Relaxed structures from a DFT study of Ge at the Σ9 (221)[1-10] symmetric tilt grain boundary in fcc Cu

They can include metastable forms and reference structures, such as a clean host or a free molecule. Learned potentials proposed many of the starting structures, and made any amorphous part.

A periodic cell (Cu159Ge), relaxed in r2SCAN with the first 24 atoms held:
160
Lattice="5.0567 7.5851 0 -5.0567 7.5851 0 0 0 24.3459" pbc="T T T"
Cu 0 0.867 0.545
Cu -2.528 8.452 0.545
Cu 0 8.452 0.545
Cu 2.528 8.452 0.545
Cu -1.264 2.915 1.049
Cu 1.264 2.915 1.049
Cu -1.264 10.5 1.049
Cu 1.264 10.5 1.049
Cu -2.529 5.087 1.557
Cu 0 5.087 1.557
Cu 2.529 5.087 1.557
Cu 0 12.672 1.557
Cu -3.793 8.88 22.789
Cu -1.264 8.88 22.789
Cu 1.264 8.88 22.789
Cu 3.793 8.88 22.789
Cu -2.529 6.708 23.297
Cu 0 6.707 23.297
Cu 2.529 6.708 23.297
Cu 0 14.293 23.297
Cu -1.264 4.66 23.801
Cu 1.264 4.66 23.801
Cu -1.264 12.245 23.801
Cu 1.264 12.245 23.801
Cu -3.789 7.14 2.215
Cu -1.261 7.141 2.218
Cu 1.267 7.14 2.214
Cu 3.796 7.141 2.216
Cu 0.007 1.672 2.859
Cu -2.521 9.259 2.857
Cu 0.007 9.257 2.857
Cu 2.536 9.257 2.858
Cu -1.257 3.809 3.382
Cu 1.271 3.808 3.384
Cu -1.257 11.394 3.383
Cu 1.272 11.393 3.384
Cu -2.52 5.898 3.986
Cu 0.009 5.899 3.985
Cu 2.537 5.9 3.986
Cu 0.009 13.486 3.987
Cu -3.78 7.99 4.616
Cu -1.252 7.991 4.621
Cu 1.276 7.99 4.616
Cu 3.804 7.991 4.622
Cu 0.012 2.535 5.189
Cu -2.517 10.119 5.188
Cu 0.014 10.117 5.188
Cu 2.543 10.12 5.19
Cu -1.25 4.642 5.768
Cu 1.278 4.644 5.769
Cu -1.249 12.227 5.77
Cu 1.279 12.228 5.77
Cu -2.512 6.73 6.395
Cu 0.018 6.73 6.395
Cu 2.546 6.728 6.398
Cu 0.017 14.313 6.398
Cu -3.789 8.833 6.974
Cu -1.246 8.832 6.973
Cu 1.298 8.832 6.974
Cu 3.811 8.837 6.985
Cu 0.015 3.386 7.549
Cu -2.52 10.976 7.543
Cu 0.031 10.974 7.543
Cu 2.552 10.97 7.551
Cu -1.242 5.479 8.177
Cu 1.284 5.478 8.181
Cu -1.241 13.07 8.182
Cu 1.289 13.062 8.181
Cu -5.037 7.562 8.796
Cu -2.518 7.55 8.796
Cu 0.034 7.55 8.797
Cu 2.555 7.56 8.797
Cu -1.238 2.114 9.317
Cu 1.264 2.115 9.32
Ge -1.238 9.696 9.331
Cu 1.316 9.697 9.322
Cu -2.497 4.239 9.949
Cu 0.024 4.24 9.949
Cu 2.544 4.258 9.968
Cu 0.042 11.843 9.969
Cu -3.764 6.29 10.625
Cu -1.237 6.277 10.633
Cu 1.291 6.289 10.626
Cu 3.821 6.289 10.63
Cu 0.032 0.872 11.137
Cu 2.571 8.457 11.14
Cu -2.509 8.452 11.175
Cu 0.054 8.451 11.177
Cu -1.231 2.927 11.628
Cu 1.277 2.935 11.64
Cu -1.23 10.518 11.647
Cu 1.318 10.519 11.639
Cu -2.511 6.69 12.731
Cu 0.013 6.688 12.733
Cu 2.542 6.708 12.727
Cu 0.017 14.294 12.726
Cu -1.25 4.649 13.243
Cu 1.286 4.659 13.244
Cu 1.273 12.244 13.241
Cu -1.249 12.251 13.238
Cu 0.02 2.484 13.741
Cu -2.508 10.073 13.734
Cu 0.024 10.071 13.734
Cu 2.553 10.068 13.74
Cu -3.773 8.017 14.396
Cu -1.247 8.018 14.389
Cu 1.279 8.015 14.397
Cu 3.81 8.015 14.397
Cu -2.514 5.899 15.046
Cu 0.014 5.898 15.047
Cu 2.543 5.903 15.046
Cu 0.015 13.489 15.044
Cu -1.249 3.762 15.572
Cu 1.28 3.764 15.569
Cu 1.28 11.349 15.568
Cu -1.249 11.35 15.565
Cu 0.015 1.671 16.168
Cu -2.513 9.259 16.167
Cu 0.013 9.258 16.167
Cu 2.542 9.256 16.168
Cu -3.781 7.169 16.802
Cu -1.253 7.17 16.799
Cu 1.275 7.169 16.802
Cu 3.804 7.169 16.803
Cu -2.517 5.041 17.374
Cu 0.011 5.041 17.375
Cu 2.539 5.04 17.372
Cu 0.011 12.626 17.371
Cu -1.254 2.931 17.953
Cu 1.275 2.932 17.952
Cu -1.254 10.518 17.951
Cu 1.275 10.517 17.952
Cu 0.009 0.847 18.578
Cu -2.52 8.432 18.577
Cu 0.008 8.432 18.577
Cu 2.536 8.431 18.579
Cu -3.785 6.325 19.16
Cu -1.257 6.325 19.16
Cu 1.273 6.324 19.16
Cu 3.801 6.324 19.16
Cu -2.521 4.196 19.73
Cu 0.008 4.196 19.73
Cu 2.536 4.196 19.729
Cu 0.008 11.781 19.728
Cu -1.26 2.106 20.36
Cu 1.269 2.106 20.36
Cu -1.26 9.691 20.359
Cu 1.269 9.691 20.361
Cu 0.004 0.015 20.964
Cu -2.524 7.601 20.964
Cu 0.005 7.6 20.964
Cu 2.533 7.6 20.964
Cu -1.261 5.465 21.488
Cu 1.268 5.465 21.488
Cu -1.26 13.05 21.488
Cu 1.268 13.05 21.488
Cu 0.002 3.348 22.131
Cu -2.527 10.933 22.131
Cu 0.001 10.933 22.131
Cu 2.53 10.933 22.132

A slab (Cu159Ge), relaxed in r2SCAN with the first 24 atoms held:
160
Lattice="5.0567 7.5851 0 -5.0567 7.5851 0 0 0 36.21" pbc="T T F"
Cu -3.795 8.882 16.549
Cu -1.267 8.882 16.549
Cu 1.262 8.882 16.549
Cu 3.79 8.882 16.549
Cu -2.531 6.708 17.066
Cu -0.002 6.707 17.066
Cu 2.526 6.708 17.066
Cu -0.002 14.293 17.066
Cu -1.267 4.665 17.564
Cu 1.262 4.665 17.564
Cu -1.267 12.25 17.564
Cu 1.262 12.25 17.564
Cu -0.002 0.872 18.65
Cu -2.531 8.457 18.65
Cu -0.002 8.457 18.65
Cu 2.526 8.457 18.65
Cu -1.267 2.915 19.148
Cu 1.262 2.915 19.148
Cu -1.267 10.5 19.148
Cu 1.262 10.5 19.148
Cu -2.531 5.089 19.665
Cu -0.002 5.089 19.665
Cu 2.526 5.089 19.665
Cu -0.002 12.674 19.665
Cu -2.525 6.702 6.481
Cu 0.004 6.702 6.48
Cu 2.532 6.701 6.48
Cu 0.004 14.286 6.481
Cu -1.26 4.631 6.992
Cu 1.268 4.63 6.991
Cu -1.261 12.216 6.992
Cu 1.268 12.216 6.993
Cu 0.004 2.544 7.545
Cu -2.525 10.13 7.545
Cu 0.004 10.13 7.546
Cu 2.532 10.13 7.545
Cu -3.789 8.056 8.108
Cu -1.26 8.056 8.108
Cu 1.268 8.056 8.108
Cu 3.796 8.055 8.108
Cu -2.524 5.919 8.775
Cu 0.004 5.919 8.775
Cu 2.532 5.919 8.775
Cu 0.004 13.504 8.776
Cu -1.261 3.784 9.338
Cu 1.268 3.785 9.338
Cu -1.261 11.37 9.339
Cu 1.267 11.37 9.339
Cu 0.004 1.676 9.927
Cu -2.525 9.261 9.928
Cu 0.003 9.261 9.928
Cu 2.532 9.261 9.927
Cu -3.79 7.175 10.537
Cu -1.261 7.175 10.537
Cu 1.267 7.175 10.537
Cu 3.795 7.175 10.538
Cu -2.527 5.055 11.121
Cu 0.001 5.055 11.121
Cu 2.53 5.056 11.122
Cu 0.002 12.641 11.122
Cu -1.263 2.941 11.711
Cu 1.265 2.941 11.711
Cu -1.263 10.526 11.712
Cu 1.265 10.526 11.711
Cu 0.001 0.849 12.33
Cu -2.527 8.433 12.331
Cu 0.001 8.433 12.331
Cu 2.529 8.434 12.33
Cu -3.791 6.33 12.911
Cu -1.263 6.33 12.912
Cu 1.266 6.33 12.911
Cu 3.794 6.331 12.912
Cu -2.528 4.204 13.487
Cu 0 4.204 13.487
Cu 2.529 4.204 13.487
Cu 0.001 11.789 13.487
Cu -1.263 2.109 14.117
Cu 1.264 2.109 14.117
Cu -1.264 9.694 14.117
Cu 1.265 9.694 14.117
Cu 0 0.018 14.721
Cu -2.529 7.603 14.722
Cu 0 7.603 14.722
Cu 2.528 7.603 14.722
Cu -1.266 5.471 15.248
Cu 1.263 5.471 15.247
Cu -1.265 13.056 15.247
Cu 1.263 13.057 15.247
Cu -0.001 3.353 15.891
Cu -2.53 10.938 15.889
Cu -0.001 10.938 15.889
Cu 2.528 10.938 15.891
Cu -3.794 7.145 20.327
Cu -1.266 7.143 20.318
Cu 1.262 7.145 20.326
Cu 3.79 7.145 20.326
Cu -0.002 1.677 20.968
Cu -2.531 9.262 20.966
Cu 0 9.262 20.965
Cu 2.528 9.262 20.968
Cu -1.266 3.808 21.491
Cu 1.261 3.81 21.491
Cu -1.266 11.394 21.491
Cu 1.264 11.395 21.491
Cu -2.528 5.9 22.097
Cu -0.003 5.9 22.097
Cu 2.527 5.902 22.098
Cu -0.001 13.487 22.097
Cu -3.79 7.997 22.731
Cu -1.263 7.992 22.72
Cu 1.262 7.997 22.731
Cu 3.793 7.997 22.732
Cu 0 2.536 23.304
Cu -2.53 10.124 23.298
Cu 0.002 10.123 23.298
Cu 2.529 10.121 23.304
Cu -1.264 4.637 23.886
Cu 1.262 4.643 23.882
Cu -1.265 12.229 23.881
Cu 1.266 12.227 23.882
Cu -2.528 6.728 24.506
Cu 0 6.729 24.506
Cu 2.526 6.735 24.503
Cu 0.002 14.319 24.503
Cu -3.79 8.847 25.097
Cu -1.266 8.842 25.072
Cu 1.26 8.847 25.095
Cu 3.792 8.847 25.099
Cu 0.001 3.379 25.679
Cu -2.53 10.969 25.669
Cu 0.003 10.97 25.669
Cu 2.529 10.965 25.679
Cu -1.262 5.459 26.288
Cu 1.269 5.461 26.292
Cu 1.262 13.045 26.292
Cu -1.263 13.056 26.283
Cu -2.526 7.573 26.875
Cu 0 7.573 26.874
Cu 2.527 7.577 26.878
Cu 0.002 15.162 26.879
Cu -1.262 2.128 27.444
Cu 1.264 2.127 27.439
Cu -1.262 9.703 27.403
Cu 1.268 9.713 27.439
Cu -2.532 4.255 28.116
Cu 0.008 4.255 28.116
Cu 2.542 4.257 28.116
Cu -0.01 11.842 28.116
Cu -3.793 6.336 28.664
Cu -1.262 6.325 28.667
Cu 1.268 6.336 28.664
Cu 3.794 6.353 28.662
Cu 0.006 0.844 29.224
Cu -2.527 8.408 29.219
Cu 0.005 8.409 29.219
Cu 2.529 8.43 29.223
Cu -1.261 2.908 29.738
Cu 1.287 2.91 29.764
Ge -1.261 10.477 29.848
Cu 1.248 10.496 29.764

A slab (Cu159Ge), relaxed in r2SCAN with the first 24 atoms held:
160
Lattice="5.0567 7.5851 0 -5.0567 7.5851 0 0 0 36.21" pbc="T T F"
Cu -3.795 8.882 16.549
Cu -1.267 8.882 16.549
Cu 1.262 8.882 16.549
Cu 3.79 8.882 16.549
Cu -2.531 6.708 17.066
Cu -0.002 6.707 17.066
Cu 2.526 6.708 17.066
Cu -0.002 14.293 17.066
Cu -1.267 4.665 17.564
Cu 1.262 4.665 17.564
Cu -1.267 12.25 17.564
Cu 1.262 12.25 17.564
Cu -0.002 0.872 18.65
Cu -2.531 8.457 18.65
Cu -0.002 8.457 18.65
Cu 2.526 8.457 18.65
Cu -1.267 2.915 19.148
Cu 1.262 2.915 19.148
Cu -1.267 10.5 19.148
Cu 1.262 10.5 19.148
Cu -2.531 5.089 19.665
Cu -0.002 5.089 19.665
Cu 2.526 5.089 19.665
Cu -0.002 12.674 19.665
Cu -2.525 6.7 6.481
Cu 0.004 6.7 6.482
Cu 2.532 6.7 6.482
Cu 0.004 14.285 6.483
Cu -1.261 4.629 6.992
Cu 1.268 4.629 6.992
Cu -1.261 12.214 6.993
Cu 1.268 12.214 6.993
Cu 0.004 2.543 7.546
Cu -2.525 10.128 7.546
Cu 0.004 10.128 7.545
Cu 2.532 10.128 7.545
Cu -3.788 8.055 8.108
Cu -1.26 8.054 8.108
Cu 1.268 8.054 8.108
Cu 3.796 8.054 8.109
Cu -2.524 5.918 8.775
Cu 0.004 5.917 8.775
Cu 2.532 5.917 8.776
Cu 0.004 13.502 8.776
Cu -1.261 3.783 9.339
Cu 1.268 3.783 9.339
Cu -1.261 11.368 9.339
Cu 1.268 11.368 9.339
Cu 0.004 1.675 9.928
Cu -2.525 9.26 9.928
Cu 0.004 9.26 9.928
Cu 2.532 9.26 9.928
Cu -3.789 7.174 10.537
Cu -1.261 7.174 10.537
Cu 1.267 7.174 10.538
Cu 3.796 7.174 10.538
Cu -2.527 5.054 11.122
Cu 0.002 5.054 11.122
Cu 2.53 5.054 11.122
Cu 0.002 12.639 11.122
Cu -1.263 2.94 11.711
Cu 1.266 2.94 11.712
Cu -1.263 10.525 11.711
Cu 1.265 10.525 11.711
Cu 0.001 0.847 12.33
Cu -2.527 8.432 12.331
Cu 0.001 8.432 12.33
Cu 2.53 8.432 12.33
Cu -3.791 6.329 12.912
Cu -1.263 6.329 12.911
Cu 1.266 6.329 12.912
Cu 3.794 6.329 12.912
Cu -2.528 4.202 13.486
Cu 0.001 4.203 13.487
Cu 2.529 4.203 13.487
Cu 0.001 11.788 13.487
Cu -1.264 2.108 14.117
Cu 1.265 2.108 14.118
Cu -1.264 9.694 14.118
Cu 1.264 9.694 14.117
Cu 0 0.018 14.721
Cu -2.529 7.602 14.722
Cu 0 7.602 14.721
Cu 2.528 7.603 14.721
Cu -1.265 5.471 15.247
Cu 1.263 5.471 15.247
Cu -1.265 13.056 15.247
Cu 1.263 13.056 15.247
Cu -0.001 3.353 15.89
Cu -2.53 10.938 15.89
Cu 0 10.938 15.89
Cu 2.528 10.938 15.889
Cu -3.793 7.144 20.322
Cu -1.266 7.143 20.322
Cu 1.263 7.145 20.325
Cu 3.791 7.145 20.325
Cu -0.003 1.677 20.966
Cu -2.53 9.262 20.966
Cu 0 9.262 20.966
Cu 2.527 9.263 20.969
Cu -1.268 3.81 21.494
Cu 1.261 3.811 21.49
Cu -1.265 11.396 21.49
Cu 1.264 11.395 21.494
Cu -2.529 5.9 22.101
Cu -0.003 5.902 22.097
Cu 2.527 5.902 22.096
Cu 0.001 13.487 22.097
Cu -3.793 7.993 22.724
Cu -1.265 7.993 22.724
Cu 1.263 7.995 22.731
Cu 3.793 7.995 22.731
Cu -0.002 2.539 23.3
Cu -2.529 10.124 23.297
Cu 0.002 10.124 23.3
Cu 2.529 10.123 23.306
Cu -1.266 4.641 23.891
Cu 1.26 4.643 23.879
Cu -1.263 12.228 23.879
Cu 1.264 12.225 23.891
Cu -2.529 6.733 24.515
Cu -0.002 6.731 24.505
Cu 2.528 6.732 24.506
Cu 0.001 14.316 24.506
Cu -3.795 8.845 25.081
Cu -1.263 8.845 25.08
Cu 1.262 8.847 25.096
Cu 3.792 8.847 25.096
Cu 0.001 3.381 25.677
Cu -2.528 10.971 25.661
Cu -0.001 10.966 25.678
Cu 2.528 10.963 25.682
Cu -1.265 5.472 26.298
Cu 1.265 5.464 26.286
Cu -1.264 13.048 26.286
Cu 1.266 13.057 26.298
Cu -2.528 7.592 26.895
Cu 0.004 7.572 26.877
Cu 2.529 7.574 26.88
Cu -0.004 15.156 26.877
Cu -1.257 2.122 27.444
Cu 1.273 2.116 27.418
Cu -1.272 9.7 27.419
Cu 1.259 9.707 27.444
Cu -2.527 4.259 28.101
Cu 0.004 4.256 28.11
Cu 2.528 4.253 28.096
Cu -0.003 11.842 28.11
Cu -3.798 6.322 28.697
Cu -1.256 6.322 28.697
Cu 1.271 6.323 28.671
Cu 3.788 6.323 28.671
Cu -0.009 0.824 29.236
Cu 0.011 8.41 29.238
Cu 2.529 8.419 29.222
Ge -2.527 8.338 29.468
Cu -1.266 2.912 29.731
Cu 1.268 2.889 29.723
Cu -1.265 10.476 29.724
Cu 1.267 10.497 29.731

A slab (Cu159Ge), relaxed in r2SCAN with the first 24 atoms held:
160
Lattice="5.0567 7.5851 0 -5.0567 7.5851 0 0 0 36.21" pbc="T T F"
Cu -3.795 8.882 16.549
Cu -1.267 8.882 16.549
Cu 1.262 8.882 16.549
Cu 3.79 8.882 16.549
Cu -2.531 6.708 17.066
Cu -0.002 6.707 17.066
Cu 2.526 6.708 17.066
Cu -0.002 14.293 17.066
Cu -1.267 4.665 17.564
Cu 1.262 4.665 17.564
Cu -1.267 12.25 17.564
Cu 1.262 12.25 17.564
Cu -0.002 0.872 18.65
Cu -2.531 8.457 18.65
Cu -0.002 8.457 18.65
Cu 2.526 8.457 18.65
Cu -1.267 2.915 19.148
Cu 1.262 2.915 19.148
Cu -1.267 10.5 19.148
Cu 1.262 10.5 19.148
Cu -2.531 5.089 19.665
Cu -0.002 5.089 19.665
Cu 2.526 5.089 19.665
Cu -0.002 12.674 19.665
Cu -2.525 6.701 6.482
Cu 0.004 6.701 6.482
Cu 2.532 6.701 6.481
Cu 0.003 14.287 6.481
Cu -1.261 4.63 6.992
Cu 1.268 4.63 6.991
Cu -1.261 12.215 6.991
Cu 1.268 12.215 6.992
Cu 0.004 2.544 7.544
Cu -2.525 10.129 7.545
Cu 0.003 10.129 7.545
Cu 2.532 10.129 7.545
Cu -3.789 8.056 8.108
Cu -1.261 8.056 8.108
Cu 1.268 8.056 8.108
Cu 3.796 8.056 8.108
Cu -2.525 5.918 8.775
Cu 0.004 5.918 8.775
Cu 2.532 5.918 8.775
Cu 0.003 13.503 8.775
Cu -1.261 3.784 9.339
Cu 1.267 3.784 9.338
Cu -1.261 11.369 9.338
Cu 1.267 11.369 9.338
Cu 0.003 1.676 9.928
Cu -2.525 9.261 9.928
Cu 0.003 9.261 9.928
Cu 2.532 9.261 9.928
Cu -3.79 7.175 10.537
Cu -1.262 7.174 10.538
Cu 1.267 7.175 10.537
Cu 3.795 7.175 10.537
Cu -2.527 5.055 11.121
Cu 0.001 5.055 11.121
Cu 2.53 5.055 11.121
Cu 0.002 12.64 11.121
Cu -1.263 2.94 11.711
Cu 1.265 2.941 11.71
Cu -1.263 10.526 11.711
Cu 1.265 10.526 11.711
Cu 0.001 0.848 12.33
Cu -2.527 8.433 12.331
Cu 0.001 8.433 12.331
Cu 2.529 8.433 12.33
Cu -3.791 6.33 12.912
Cu -1.263 6.329 12.912
Cu 1.265 6.33 12.912
Cu 3.794 6.33 12.911
Cu -2.528 4.203 13.486
Cu 0.001 4.203 13.486
Cu 2.529 4.203 13.486
Cu 0.001 11.788 13.486
Cu -1.264 2.108 14.117
Cu 1.264 2.109 14.117
Cu -1.264 9.694 14.117
Cu 1.264 9.694 14.117
Cu -0.001 0.017 14.721
Cu -2.529 7.603 14.722
Cu -0.001 7.603 14.722
Cu 2.528 7.602 14.721
Cu -1.265 5.471 15.247
Cu 1.263 5.471 15.247
Cu -1.265 13.056 15.247
Cu 1.263 13.056 15.247
Cu -0.001 3.353 15.889
Cu -2.529 10.938 15.889
Cu -0.001 10.938 15.889
Cu 2.527 10.938 15.889
Cu -3.793 7.144 20.324
Cu -1.266 7.144 20.328
Cu 1.262 7.145 20.324
Cu 3.791 7.144 20.322
Cu -0.001 1.678 20.966
Cu -2.529 9.262 20.968
Cu -0.004 9.263 20.968
Cu 2.525 9.263 20.965
Cu -1.266 3.813 21.491
Cu 1.264 3.812 21.494
Cu -1.266 11.396 21.499
Cu 1.261 11.397 21.493
Cu -2.53 5.902 22.101
Cu 0.001 5.902 22.101
Cu 2.528 5.901 22.097
Cu -0.002 13.486 22.097
Cu -3.792 7.998 22.729
Cu -1.265 7.997 22.735
Cu 1.262 7.998 22.73
Cu 3.792 7.998 22.725
Cu 0.002 2.542 23.299
Cu -2.527 10.123 23.307
Cu -0.001 10.124 23.306
Cu 2.527 10.127 23.299
Cu -1.265 4.642 23.888
Cu 1.265 4.641 23.889
Cu -1.264 12.227 23.896
Cu 1.263 12.226 23.888
Cu -2.529 6.734 24.51
Cu -0.001 6.734 24.51
Cu 2.525 6.733 24.498
Cu 0.002 14.318 24.498
Cu -1.265 8.848 25.099
Cu -3.792 8.851 25.094
Cu 1.262 8.852 25.093
Cu 3.792 8.851 25.083
Cu -0.001 3.379 25.679
Cu -2.528 10.972 25.688
Cu 0 10.972 25.687
Cu 2.53 10.965 25.678
Cu -1.262 5.466 26.294
Cu 1.262 5.466 26.29
Cu -1.263 13.069 26.299
Cu 1.27 13.053 26.289
Cu -2.529 7.579 26.882
Cu 0.003 7.579 26.882
Cu 2.531 7.583 26.865
Cu 0 15.167 26.865
Cu -1.263 2.126 27.436
Cu 1.267 2.124 27.447
Cu -1.261 9.717 27.443
Cu 1.265 9.71 27.446
Cu -2.524 4.255 28.109
Cu 0.002 4.254 28.109
Cu 2.53 4.258 28.129
Cu 0.004 11.844 28.13
Cu -3.782 6.332 28.688
Cu -1.261 6.33 28.67
Cu 1.259 6.331 28.689
Ge 3.796 6.309 28.857
Cu 0.006 0.833 29.243
Cu -2.522 8.419 29.223
Cu -0.001 8.419 29.223
Cu 2.528 8.419 29.242
Cu -1.261 2.908 29.737
Cu 1.259 2.893 29.742
Cu 1.276 10.479 29.741
Cu -1.26 10.465 29.753

A slab (Cu160Ge), relaxed in r2SCAN with the first 24 atoms held:
161
Lattice="5.0567 7.5851 0 -5.0567 7.5851 0 0 0 36.21" pbc="T T F"
Cu -3.795 8.882 16.549
Cu -1.267 8.882 16.549
Cu 1.262 8.882 16.549
Cu 3.79 8.882 16.549
Cu -2.531 6.708 17.066
Cu -0.002 6.707 17.066
Cu 2.526 6.708 17.066
Cu -0.002 14.293 17.066
Cu -1.267 4.665 17.564
Cu 1.262 4.665 17.564
Cu -1.267 12.25 17.564
Cu 1.262 12.25 17.564
Cu -0.002 0.872 18.65
Cu -2.531 8.457 18.65
Cu -0.002 8.457 18.65
Cu 2.526 8.457 18.65
Cu -1.267 2.915 19.148
Cu 1.262 2.915 19.148
Cu -1.267 10.5 19.148
Cu 1.262 10.5 19.148
Cu -2.531 5.089 19.665
Cu -0.002 5.089 19.665
Cu 2.526 5.089 19.665
Cu -0.002 12.674 19.665
Ge -3.788 8.752 5.874
Cu -2.521 6.734 6.432
Cu -0.003 14.32 6.433
Cu 0.004 6.709 6.464
Cu 2.529 6.709 6.464
Cu -1.27 4.648 6.982
Cu 1.266 4.635 6.963
Cu -1.255 12.233 6.981
Cu 1.266 12.229 6.983
Cu -0.005 2.54 7.481
Cu -2.52 10.126 7.483
Cu 0.006 10.141 7.533
Cu 2.526 10.141 7.533
Cu -1.257 8.06 8.105
Cu 1.266 8.061 8.1
Cu 3.789 8.06 8.105
Cu -3.79 8.015 8.236
Cu -2.524 5.91 8.765
Cu 0.002 5.917 8.757
Cu 2.529 5.916 8.756
Cu -0.001 13.495 8.766
Cu -1.254 3.78 9.32
Cu 1.265 3.786 9.326
Cu -1.272 11.365 9.321
Cu 1.266 11.372 9.332
Cu -0.003 1.694 9.939
Cu -2.522 9.28 9.939
Cu 0 9.265 9.919
Cu 2.531 9.265 9.919
Cu -1.265 7.176 10.527
Cu 1.265 7.175 10.526
Cu 3.794 7.176 10.525
Cu -3.793 7.167 10.568
Cu -2.528 5.053 11.117
Cu -0.002 5.059 11.112
Cu 2.53 5.059 11.111
Cu -0.001 12.639 11.117
Cu -1.268 2.947 11.71
Cu 1.264 2.949 11.716
Cu -1.261 10.532 11.71
Cu 1.264 10.525 11.703
Cu -0.004 0.851 12.33
Cu -2.525 8.436 12.33
Cu 0 8.435 12.324
Cu 2.527 8.435 12.324
Cu -3.792 6.327 12.924
Cu -1.265 6.332 12.907
Cu 1.264 6.332 12.904
Cu 3.795 6.331 12.907
Cu -2.531 4.205 13.483
Cu -0.001 4.208 13.483
Cu 2.528 4.208 13.483
Cu 0.002 11.79 13.483
Cu -1.265 2.112 14.114
Cu 1.263 2.108 14.117
Cu -1.265 9.696 14.114
Cu 1.263 9.695 14.116
Cu -0.002 0.018 14.721
Cu -2.529 7.603 14.721
Cu -0.001 7.604 14.719
Cu 2.527 7.604 14.718
Cu -1.267 5.471 15.246
Cu 1.263 5.473 15.245
Cu -1.265 13.056 15.245
Cu 1.263 13.054 15.253
Cu -0.001 3.354 15.889
Cu -2.53 10.939 15.888
Cu -0.002 10.937 15.888
Cu 2.527 10.938 15.888
Cu -3.794 7.145 20.325
Cu -1.265 7.145 20.326
Cu 1.263 7.144 20.322
Cu 3.792 7.145 20.326
Cu -0.001 1.678 20.968
Cu -2.53 9.263 20.968
Cu -0.001 9.262 20.967
Cu 2.527 9.262 20.968
Cu -1.265 3.809 21.492
Cu 1.264 3.809 21.494
Cu -1.265 11.395 21.493
Cu 1.263 11.395 21.493
Cu -2.528 5.901 22.097
Cu 0.001 5.901 22.097
Cu 2.528 5.901 22.098
Cu 0 13.486 22.098
Cu -3.793 7.995 22.729
Cu -1.264 7.995 22.728
Cu 1.264 7.994 22.727
Cu 3.793 7.995 22.729
Cu 0.001 2.536 23.304
Cu -2.528 10.121 23.304
Cu 0.001 10.122 23.302
Cu 2.529 10.122 23.302
Cu -1.264 4.64 23.884
Cu 1.264 4.639 23.886
Cu -1.264 12.225 23.884
Cu 1.264 12.225 23.884
Cu -2.528 6.732 24.504
Cu 0 6.732 24.504
Cu 2.528 6.732 24.504
Cu 0 14.317 24.505
Cu -3.792 8.846 25.095
Cu -1.264 8.847 25.094
Cu 1.265 8.847 25.093
Cu 3.793 8.847 25.094
Cu 0.001 3.381 25.679
Cu -2.527 10.966 25.678
Cu 0.001 10.966 25.677
Cu 2.53 10.966 25.678
Cu -1.262 5.467 26.288
Cu 1.266 5.468 26.288
Cu -1.262 13.052 26.288
Cu 1.266 13.052 26.288
Cu -2.527 7.576 26.877
Cu 0.002 7.576 26.877
Cu 2.53 7.576 26.877
Cu 0.002 15.161 26.877
Cu -1.262 2.125 27.441
Cu 1.266 2.125 27.441
Cu -1.262 9.71 27.44
Cu 1.267 9.71 27.44
Cu -2.526 4.262 28.108
Cu 0.002 4.262 28.108
Cu 2.53 4.262 28.108
Cu 0.002 11.847 28.108
Cu -3.79 6.335 28.671
Cu -1.262 6.335 28.671
Cu 1.266 6.336 28.671
Cu 3.795 6.335 28.672
Cu 0.002 0.836 29.225
Cu -2.526 8.421 29.224
Cu 0.002 8.421 29.224
Cu 2.531 8.421 29.224
Cu -1.262 2.908 29.735
Cu 1.266 2.908 29.735
Cu -1.262 10.493 29.735
Cu 1.266 10.493 29.735
